Relaxed point defects in K3SbTe3 (P213)

Each is one defect in a periodic cell, named by the atoms that it adds and removes. Nearby atoms may have rearranged, and its site needn't be the most stable one. Unless it was free, the lattice is the bulk crystal's, which may come from another functional.

K in place of one Te atom (K25Sb8Te23, charge +3), relaxed in r2SCAN+rVV10:
56
Lattice="10.3032 10.3032 0 10.3032 0 -10.3032 0 10.3032 -10.3032" pbc="T T T"
K 11.011 11.005 -20.026
Sb 17.667 18.438 -18.521
Te 16.788 15.668 -18.086
Sb 13.911 14.097 -17.702
Te 13.484 11.33 -17.488
K 11.216 8.927 -16.36
K 19.887 16.064 -16.252
Te 7.81 9.134 -15.932
K 10.21 12.07 -15.554
Te 12.95 16.751 -15.354
K 14.807 9.603 -14.77
K 14.752 19.862 -14.795
K 16.348 16.307 -14.671
Te 15.851 12.88 -14.037
K 12.582 13.837 -13.322
Te 9.076 14.57 -13.252
Sb 7.692 12.108 -13.102
Sb 18.474 12.587 -13.132
Te 11.732 10.078 -13.04
Te 8.999 4.958 -12.927
Sb 12.575 7.376 -12.647
Sb 12.572 17.593 -12.606
K 8.535 8.52 -12.119
Te 15.229 7.758 -11.805
Te 4.874 7.749 -11.721
K 14.703 11.104 -11.074
K 5.878 14.793 -11.081
K 16.206 14.797 -10.994
K 4.191 11.069 -10.837
Te 7.539 11.635 -10.378
Te 18.069 11.786 -10.434
Te 12.92 14.109 -9.961
Te 12.879 4.052 -9.924
K 10.957 11.062 -9.731
K 9.488 14.584 -9.719
K 9.478 4.513 -9.65
Te 9.975 17.953 -9.074
Te 10.03 7.801 -8.96
K 13.654 7.285 -8.688
K 3.542 6.834 -8.484
Sb 7.388 8.046 -8.085
Te 6.691 5.343 -7.703
Te 13.898 10.558 -7.731
Sb 13.106 13.215 -7.32
K 6.43 1.947 -6.983
K 6.981 12.045 -6.879
Te 10.434 12.843 -6.638
K 11.051 9.523 -5.984
K 9.655 6.026 -5.889
Te 7.711 8.893 -5.434
Te 2.679 6.345 -4.926
K 6.041 5.831 -4.355
Te 5.142 2.528 -3.598
K 1.681 3.23 -3.46
Te 11.696 9.915 -2.61
K 8.447 8.632 -1.9

K in place of one Te atom (K25Sb8Te23, charge -1), relaxed in r2SCAN+rVV10:
56
Lattice="10.3032 10.3032 0 10.3032 0 -10.3032 0 10.3032 -10.3032" pbc="T T T"
K 11.075 10.891 -19.96
Sb 17.863 18.496 -18.56
Te 16.866 15.916 -18.094
Sb 12.892 12.819 -17.371
K 11.285 9.178 -16.441
K 19.915 16.151 -16.25
Te 7.874 9.176 -15.906
K 9.675 12.246 -15.31
Te 12.957 16.921 -15.33
K 14.874 9.604 -14.801
K 14.812 19.955 -14.811
K 16.305 16.303 -14.706
Te 15.798 12.913 -13.972
K 12.538 13.96 -13.481
Sb 18.467 12.57 -13.182
Te 9.211 15.107 -13.198
Te 11.797 10.225 -13.113
Te 8.953 4.971 -12.919
Sb 12.519 7.5 -12.653
Sb 7.66 12.624 -12.58
Sb 12.539 17.69 -12.646
K 8.55 8.723 -12.25
Te 4.897 7.739 -11.781
Te 15.165 7.768 -11.745
K 14.713 11.129 -11.089
K 4.348 11.097 -11.04
K 5.608 14.788 -10.954
K 16.236 14.796 -10.936
Te 18.107 11.664 -10.527
Te 12.894 14.095 -10.028
Te 7.604 11.142 -9.865
Te 12.808 3.632 -9.686
K 11.003 11.053 -9.732
K 9.382 14.525 -9.716
K 9.507 4.42 -9.604
Te 10.13 7.785 -9.079
Te 10.178 17.883 -9.056
K 3.667 6.851 -8.472
K 13.604 6.924 -8.532
Sb 7.489 8.419 -8.301
Te 13.921 10.502 -7.798
Te 6.754 5.284 -7.718
Te 3.711 10.311 -7.739
Sb 13.186 13.205 -7.363
K 6.446 1.955 -7.02
K 6.53 12.316 -6.903
Te 10.521 12.907 -6.594
K 9.645 6.108 -6.019
K 11.081 9.587 -6.034
Te 7.766 9.092 -5.557
Te 2.638 6.441 -4.904
K 6.079 5.859 -4.425
Te 5.162 2.605 -3.716
K 1.765 3.328 -3.319
Te 11.704 10.043 -2.655
K 8.594 8.375 -1.955

K in place of one Te atom (K25Sb8Te23, charge +2, atomic moments summing to 0.5 μB), loosely relaxed in r2SCAN+rVV10:
56
Lattice="10.3032 10.3032 0 10.3032 0 -10.3032 0 10.3032 -10.3032" pbc="T T T"
K 10.964 11.027 -20.032
Sb 17.793 18.55 -18.523
Te 16.782 15.931 -18.108
Sb 13.88 13.826 -17.827
Te 13.342 11.096 -17.549
K 11.187 8.824 -16.275
K 19.844 16.048 -16.292
Te 7.844 9.218 -15.88
K 10.297 12.039 -15.572
Te 12.913 16.826 -15.199
K 14.79 9.597 -14.782
K 14.766 19.871 -14.778
K 16.302 16.317 -14.693
Te 15.834 12.88 -14.036
K 12.61 13.868 -13.311
Te 9.105 14.536 -13.288
Sb 18.468 12.608 -13.154
Sb 7.709 12.094 -13.119
Te 8.967 4.991 -12.959
Te 11.745 10.039 -13.01
Sb 12.599 7.337 -12.63
Sb 12.551 17.69 -12.527
K 8.525 8.519 -12.127
Te 15.247 7.748 -11.803
Te 4.902 7.78 -11.694
K 14.694 11.08 -11.07
K 5.843 14.77 -11.035
K 16.191 14.819 -11.006
K 4.198 11.074 -10.82
Te 18.039 11.825 -10.468
Te 7.563 11.66 -10.375
Te 12.858 3.931 -10.065
Te 12.921 14.084 -9.943
K 9.512 4.527 -9.679
K 10.949 11.062 -9.731
K 9.481 14.651 -9.719
Te 10.118 17.987 -9.047
Te 10.045 7.808 -8.948
K 13.615 7.161 -8.641
K 3.51 6.862 -8.491
Sb 7.396 8.054 -8.098
Te 6.719 5.346 -7.723
Te 13.877 10.512 -7.739
Sb 13.082 13.17 -7.302
K 6.429 1.929 -7.025
K 6.886 12.117 -6.919
Te 10.399 12.822 -6.636
K 9.673 6.029 -5.894
K 11.053 9.526 -5.946
Te 7.702 8.918 -5.447
Te 2.697 6.273 -4.908
K 6.067 5.843 -4.365
Te 5.178 2.551 -3.638
K 1.697 3.231 -3.401
Te 11.719 10.028 -2.603
K 8.494 8.66 -1.85

K in place of one Sb atom (K25Sb7Te24, charge -2), relaxed in r2SCAN+rVV10:
56
Lattice="10.3032 10.3032 0 10.3032 0 -10.3032 0 10.3032 -10.3032" pbc="T T T"
K 11.2 11.182 -19.725
Sb 17.634 18.316 -18.328
Te 16.814 15.628 -18.031
K 13.565 13.525 -17.372
Te 10.24 12.87 -16.689
K 11.163 9.604 -16.24
K 19.92 16.157 -16.148
Te 7.722 8.837 -15.68
Te 12.883 16.829 -15.301
K 14.738 9.534 -14.782
K 14.764 19.914 -14.758
K 16.243 16.24 -14.671
Te 15.613 12.888 -14.092
K 11.933 13.57 -13.663
Sb 8.176 12.611 -13.352
Sb 18.313 12.592 -13.299
Te 8.856 4.926 -12.887
Te 8.914 15.293 -12.853
Te 11.754 9.995 -12.834
Sb 12.577 17.618 -12.602
Sb 12.588 7.269 -12.425
K 8.553 8.535 -12.08
Te 4.919 7.711 -11.774
Te 15.277 7.753 -11.707
K 14.68 11.09 -11.119
K 5.82 14.732 -11.072
K 4.366 11.149 -11.006
K 16.168 14.769 -10.99
Te 7.772 11.738 -10.638
Te 18.079 11.72 -10.643
Te 12.877 3.918 -10.381
Te 12.875 14.039 -10.081
K 10.997 10.996 -9.615
K 9.613 4.364 -9.456
K 9.498 14.673 -9.525
Te 9.976 7.776 -8.876
Te 9.988 18.08 -8.897
K 13.536 6.946 -8.69
K 3.285 6.967 -8.524
Sb 7.248 8.179 -7.995
Te 6.43 5.496 -7.736
Te 3.952 10.196 -7.736
Te 14.042 10.562 -7.736
Sb 13.23 13.235 -7.407
K 6.988 1.791 -6.995
K 6.969 11.927 -7.045
Te 10.569 12.877 -6.559
K 9.538 5.818 -5.885
K 11.092 9.496 -5.935
Te 7.763 8.905 -5.311
Te 2.55 6.47 -4.808
K 5.928 5.933 -4.363
Te 5.489 2.55 -3.851
K 1.808 3.316 -3.329
Te 11.739 9.983 -2.526
K 8.532 8.521 -1.792

K in place of one Sb atom (K25Sb7Te24, charge -1, atomic moments summing to 0.6 μB), relaxed in r2SCAN+rVV10:
56
Lattice="10.3032 10.3032 0 10.3032 0 -10.3032 0 10.3032 -10.3032" pbc="T T T"
K 11.142 11.151 -19.795
Sb 17.644 18.316 -18.333
Te 16.818 15.629 -18.028
K 13.661 13.659 -17.275
Te 10.345 12.831 -16.731
K 11.137 9.543 -16.231
K 19.916 16.147 -16.147
Te 7.72 8.845 -15.685
Te 12.888 16.83 -15.3
K 14.734 9.559 -14.787
K 14.758 19.907 -14.769
K 16.252 16.249 -14.659
Te 15.614 12.892 -14.091
K 11.948 13.578 -13.622
Sb 8.125 12.601 -13.321
Sb 18.314 12.583 -13.296
Te 8.866 4.914 -12.883
Te 8.903 15.272 -12.864
Te 11.743 9.98 -12.838
Sb 12.564 17.619 -12.601
Sb 12.594 7.288 -12.481
K 8.521 8.518 -12.124
Te 4.903 7.712 -11.758
Te 15.269 7.752 -11.727
K 4.364 11.135 -11.072
K 14.678 11.09 -11.112
K 5.812 14.744 -11.056
K 16.157 14.764 -10.996
Te 7.759 11.717 -10.648
Te 18.06 11.71 -10.646
Te 12.858 3.895 -10.289
Te 12.877 14.05 -10.071
K 10.996 11.003 -9.616
K 9.558 4.348 -9.471
K 9.507 14.677 -9.527
Te 9.92 7.769 -8.903
Te 9.995 18.066 -8.901
K 13.587 6.993 -8.676
K 3.298 6.989 -8.532
Sb 7.257 8.117 -7.974
Te 3.927 10.316 -7.77
Te 6.45 5.444 -7.714
Te 14.042 10.559 -7.739
Sb 13.232 13.231 -7.404
K 7.016 1.761 -6.973
K 7.027 11.968 -7.016
Te 10.574 12.877 -6.555
K 9.569 5.796 -5.88
K 11.09 9.505 -5.931
Te 7.753 8.897 -5.318
Te 2.57 6.483 -4.856
K 5.933 5.931 -4.351
Te 5.451 2.56 -3.835
K 1.8 3.343 -3.309
Te 11.729 9.982 -2.538
K 8.531 8.513 -1.787

Sb in place of one K atom (K23Sb9Te24, charge +2), relaxed in r2SCAN+rVV10:
56
Lattice="10.3032 10.3032 0 10.3032 0 -10.3032 0 10.3032 -10.3032" pbc="T T T"
K 10.932 10.937 -19.968
Sb 17.42 18.295 -18.188
Sb 13.125 13.146 -17.774
Te 16.638 15.619 -17.617
Te 10.455 12.851 -16.948
K 10.969 9.502 -16.191
K 19.977 16.133 -16.239
Te 7.546 8.623 -15.462
Te 13.282 16.655 -15.302
K 14.766 9.685 -14.76
K 14.672 19.971 -14.765
Sb 16.274 16.283 -14.624
Te 15.591 13.299 -14.262
K 11.981 13.551 -13.686
Sb 18.285 12.736 -13.537
Sb 8.049 12.56 -13.2
Te 8.627 5.149 -13.068
Te 11.775 10.094 -12.864
Te 8.926 15.21 -12.871
Sb 12.548 7.408 -12.552
Sb 12.713 17.389 -12.609
Te 5.133 7.53 -11.975
K 8.657 8.644 -11.962
Te 15.205 7.729 -11.694
K 4.398 10.964 -11.099
K 14.67 11.093 -11.067
Te 18.085 11.737 -10.956
K 16.149 14.665 -10.936
K 5.843 14.763 -10.92
Te 7.726 11.759 -10.524
Te 12.852 3.652 -10.149
Te 12.877 14.063 -10.056
K 9.494 4.4 -9.645
K 11.023 11.019 -9.576
K 9.538 14.653 -9.512
Te 9.709 18.067 -8.858
Te 10.088 7.722 -8.844
K 13.549 6.916 -8.632
K 3.376 6.915 -8.493
Sb 7.409 8.05 -8.053
Te 6.554 5.403 -7.71
Te 3.641 10.472 -7.739
Te 14.068 10.571 -7.728
Sb 13.247 13.242 -7.386
K 6.92 11.985 -7.057
K 6.908 1.814 -6.885
Te 10.592 12.87 -6.523
K 11.104 9.523 -5.932
K 9.674 5.837 -5.847
Te 7.733 8.92 -5.4
Te 2.583 6.593 -4.908
K 5.933 5.94 -4.359
Te 5.39 2.586 -3.714
K 1.82 3.425 -3.386
Te 11.76 9.684 -2.511
K 8.449 8.426 -1.868

Sb in place of one K atom (K23Sb9Te24, charge +1, atomic moments summing to 0.5 μB), loosely relaxed in r2SCAN+rVV10:
56
Lattice="10.3032 10.3032 0 10.3032 0 -10.3032 0 10.3032 -10.3032" pbc="T T T"
K 10.966 10.959 -19.951
Sb 17.657 18.51 -18.238
Sb 13.173 13.189 -17.76
Te 16.642 15.636 -17.588
Te 10.497 12.858 -16.94
K 19.947 16.145 -16.255
K 11.042 9.516 -16.225
Te 7.657 8.769 -15.547
Te 13.175 16.665 -15.275
K 14.757 9.616 -14.771
K 14.732 19.9 -14.792
Sb 16.26 16.236 -14.726
Te 15.515 13.026 -14.131
K 11.957 13.575 -13.661
Sb 18.184 12.589 -13.428
Sb 8.04 12.565 -13.201
Te 8.55 5.072 -13.141
Te 11.744 10.065 -12.866
Te 8.898 15.222 -12.845
Sb 12.548 7.392 -12.556
Sb 12.68 17.498 -12.596
K 8.602 8.597 -12.004
Te 5.068 7.589 -11.903
Te 15.208 7.727 -11.708
K 4.387 10.996 -11.119
K 14.658 11.104 -11.095
K 16.088 14.689 -10.981
K 5.85 14.763 -10.898
Te 18.052 11.736 -10.775
Te 7.713 11.73 -10.534
Te 12.862 3.699 -10.137
Te 12.824 14.076 -10.044
K 9.481 4.401 -9.664
K 10.998 11.004 -9.582
K 9.475 14.646 -9.461
Te 10.104 7.702 -8.877
Te 9.93 18.032 -8.892
K 13.628 6.954 -8.589
K 3.371 6.951 -8.538
Sb 7.427 8.035 -8.066
Te 6.554 5.392 -7.731
Te 3.697 10.517 -7.746
Te 14.05 10.57 -7.74
Sb 13.205 13.229 -7.387
K 6.935 1.766 -6.965
K 6.899 12.028 -6.968
Te 10.56 12.842 -6.505
K 11.127 9.48 -5.941
K 9.664 5.828 -5.849
Te 7.749 8.899 -5.414
Te 2.573 6.566 -4.913
K 5.934 5.93 -4.371
Te 5.39 2.568 -3.744
K 1.775 3.388 -3.381
Te 11.762 9.819 -2.554
K 8.487 8.471 -1.826

Te in place of one Sb atom (K48Sb15Te49, charge +1), relaxed in r2SCAN+rVV10:
112
Lattice="10.3032 -10.3032 -10.3032 10.3032 10.3032 -10.3032 10.3032 -10.3032 10.3032" pbc="T T T"
K 21.412 -0.854 -16.229
K 19.916 -4.449 -16.148
Te 18.05 -1.343 -15.727
Te 23.218 -3.744 -15.215
K 16.264 -4.334 -14.664
Te 15.701 2.585 -14.064
Sb 18.361 2.236 -13.237
Te 19.225 -5.415 -12.872
Sb 22.849 -2.901 -12.556
Sb 12.53 7.416 -12.523
K 18.81 -1.798 -12.108
Te 15.201 -2.583 -11.701
K 14.662 0.789 -11.103
K 16.2 -5.827 -10.995
K 16.153 4.444 -11.002
Te 18.033 1.388 -10.584
Te 18.015 -8.904 -10.538
Te 28.337 -8.909 -10.518
Te 12.86 3.727 -10.077
Te 23.181 -6.552 -10.047
Te 12.868 -6.465 -9.966
K 10.988 -9.619 -9.623
K 21.303 -9.609 -9.614
K 10.994 0.692 -9.608
K 19.816 -5.952 -9.498
Te 10.06 -2.593 -8.904
Te 20.317 -2.585 -8.908
Te 10.087 7.734 -8.908
K 23.963 -3.36 -8.493
K 13.722 -3.217 -8.481
K 13.635 6.821 -8.505
Sb 28.024 -12.517 -8.078
Sb 17.664 -2.263 -8.052
Te 24.335 -10.086 -7.747
Te 14.139 -9.965 -7.738
Te 16.836 -4.94 -7.706
Te 14.079 0.287 -7.726
Te 13.215 -7.389 -7.39
Sb 23.542 -7.41 -7.399
Sb 13.203 2.931 -7.403
K 27.434 -8.499 -6.977
K 17.265 1.806 -6.951
K 17.39 -8.477 -6.883
Te 10.638 -7.734 -6.466
Te 20.895 -7.728 -6.527
Te 10.552 2.572 -6.548
K 11.108 -0.791 -5.953
K 21.396 -11.104 -5.945
K 21.395 -0.797 -5.947
K 19.917 -4.451 -5.844
K 9.614 -4.404 -5.824
Te 18.021 -11.698 -5.409
Te 7.736 -1.383 -5.412
Te 18.029 -1.402 -5.408
Te 23.197 -14.066 -4.908
Te 12.906 -3.767 -4.938
Te 23.194 -3.741 -4.867
K 25.055 -11 -4.454
K 4.462 -0.691 -4.457
K 14.762 -0.687 -4.453
K 14.782 -10.99 -4.408
K 16.259 -4.35 -4.351
K 16.274 -14.662 -4.345
K 5.948 -4.347 -4.338
Te 15.669 -7.704 -3.767
Te 5.397 2.605 -3.745
Te 15.744 2.582 -3.739
K 12.116 3.353 -3.359
K 22.411 -6.954 -3.341
K 12.127 -6.882 -3.218
Sb 18.345 -8.054 -2.934
Sb 8.056 2.236 -2.899
Te 19.265 -15.73 -2.558
Te 21.998 -10.587 -2.574
Te 11.704 -10.542 -2.596
Te 8.908 -5.41 -2.583
Te 19.206 -5.409 -2.576
Te 11.699 -0.284 -2.59
Sb 12.554 -2.935 -2.263
Sb 22.847 -13.241 -2.248
K 18.807 -12.111 -1.794
K 8.498 -1.796 -1.791
K 18.809 -1.795 -1.793
Te 15.197 -12.868 -1.384
Te 15.199 -2.573 -1.401
Te 4.881 -2.558 -1.346
K 4.383 0.803 -0.857
K 14.655 -9.496 -0.792
K 14.664 0.79 -0.795
K 16.155 -16.147 -0.691
K 16.152 -5.845 -0.692
Te 18.02 -8.906 -0.281
Te 12.88 -6.527 0.292
K 11 -9.616 0.692
K 19.749 -16.226 0.804
K 9.504 -5.944 0.789
K 19.811 -5.943 0.789
Te 10.019 -2.572 1.391
K 13.658 -3.344 1.806
Sb 17.702 -12.554 2.241
Sb 7.365 -2.249 2.239
Te 16.859 -15.214 2.606
Te 14.056 -10.054 2.571
Te 6.544 -4.911 2.587
Te 16.867 -4.862 2.58
Sb 13.2 -7.404 2.936
K 17.248 -8.49 3.355
Te 10.523 -7.748 3.726
K 9.606 -4.451 4.447
K 12.104 -6.979 6.818
Sb 8.089 -8.08 7.418
Te 11.699 -10.521 7.727

One K vacancy (K47Sb16Te48, charge -1), relaxed in r2SCAN+rVV10:
111
Lattice="10.3032 -10.3032 -10.3032 10.3032 10.3032 -10.3032 10.3032 -10.3032 10.3032" pbc="T T T"
K 17.253 1.785 -17.24
K 19.918 -4.454 -16.138
Te 18.034 -1.395 -15.72
Te 23.202 -3.762 -15.189
K 14.767 -0.698 -14.753
K 16.26 -4.346 -14.676
Te 15.707 2.583 -14.06
Te 19.224 -5.404 -12.864
Sb 12.544 -2.911 -12.546
Sb 22.85 -2.916 -12.536
K 18.812 -1.791 -12.117
Te 15.2 -2.577 -11.691
K 14.667 0.789 -11.087
K 16.147 -5.852 -10.993
Te 18.032 -8.91 -10.56
Te 18.029 1.39 -10.558
Te 28.281 -8.836 -10.456
Te 12.863 -6.553 -10.05
Te 23.173 -6.553 -10.053
Te 12.884 3.748 -10.049
K 10.936 -9.674 -9.67
K 21.311 -9.607 -9.61
K 10.996 0.702 -9.602
K 9.505 -5.945 -9.501
K 19.806 -5.944 -9.499
Te 10.048 -2.577 -8.906
Te 20.362 -2.59 -8.939
Te 10.149 7.667 -8.835
K 13.66 -3.359 -8.485
K 23.937 -3.35 -8.49
Sb 17.678 -2.245 -8.132
Te 14.058 -10.053 -7.741
Te 24.357 -10.048 -7.716
Te 16.841 -4.909 -7.715
Te 14.061 0.253 -7.718
Sb 13.211 -7.397 -7.395
Sb 23.514 -7.389 -7.394
Sb 13.211 2.909 -7.39
K 17.245 -8.485 -6.942
K 17.245 1.804 -6.924
Te 10.555 -7.741 -6.55
Te 20.856 -7.716 -6.545
Te 10.553 2.57 -6.548
K 11.102 -11.1 -5.944
K 21.395 -11.087 -5.939
K 11.109 -0.797 -5.942
K 21.366 -0.786 -5.931
K 19.908 -14.754 -5.836
K 9.615 -4.456 -5.846
K 19.896 -4.418 -5.833
Te 18.009 -1.387 -5.505
Te 18.031 -11.688 -5.407
Te 7.742 -1.378 -5.405
Te 23.189 -14.056 -4.902
Te 12.895 -3.758 -4.909
Te 23.172 -3.727 -4.884
K 14.757 -10.994 -4.456
K 4.468 -0.687 -4.454
K 14.773 -0.709 -4.415
K 16.258 -14.675 -4.346
K 5.93 -4.345 -4.349
K 16.305 -4.304 -4.305
Te 15.697 -7.714 -3.761
Te 5.419 2.598 -3.765
Te 15.728 2.569 -3.73
K 22.394 -17.241 -3.353
K 12.124 -6.942 -3.359
K 22.411 -6.925 -3.362
K 12.12 3.332 -3.35
Sb 8.062 -8.061 -2.912
Sb 18.362 -8.129 -2.928
Sb 8.071 2.245 -2.915
Sb 18.376 2.192 -2.815
Te 19.211 -15.717 -2.568
Te 11.701 -10.559 -2.577
Te 22.003 -10.556 -2.577
Te 19.217 -5.502 -2.595
Te 8.915 -5.406 -2.573
Te 11.671 -0.239 -2.585
Sb 12.479 -2.923 -2.245
Sb 22.792 -2.815 -2.237
K 18.819 -12.117 -1.795
K 8.495 -1.795 -1.793
Te 15.202 -12.869 -1.382
Te 4.885 -2.576 -1.399
Te 15.106 -2.6 -1.384
K 14.663 -9.502 -0.798
K 4.361 0.797 -0.798
K 14.679 0.758 -0.786
K 16.152 -16.143 -0.687
K 5.849 -5.842 -0.697
K 16.185 -5.839 -0.71
Te 18.02 -8.944 -0.245
Te 12.884 -6.549 0.249
K 11.001 -9.614 0.705
K 9.516 -5.941 0.792
K 19.812 -5.937 0.766
Te 10.047 -2.58 1.394
K 3.359 -3.351 1.782
K 13.675 -3.362 1.803
Sb 17.693 -12.537 2.245
Sb 7.39 -2.245 2.243
Sb 17.789 -2.235 2.189
Te 16.84 -15.188 2.595
Te 14.057 -10.052 2.57
Te 6.541 -4.902 2.583
Te 16.867 -4.88 2.567
Sb 13.216 -7.393 2.906
K 17.254 -8.489 3.332
Te 10.558 -7.714 3.751
Te 11.773 -10.453 7.67
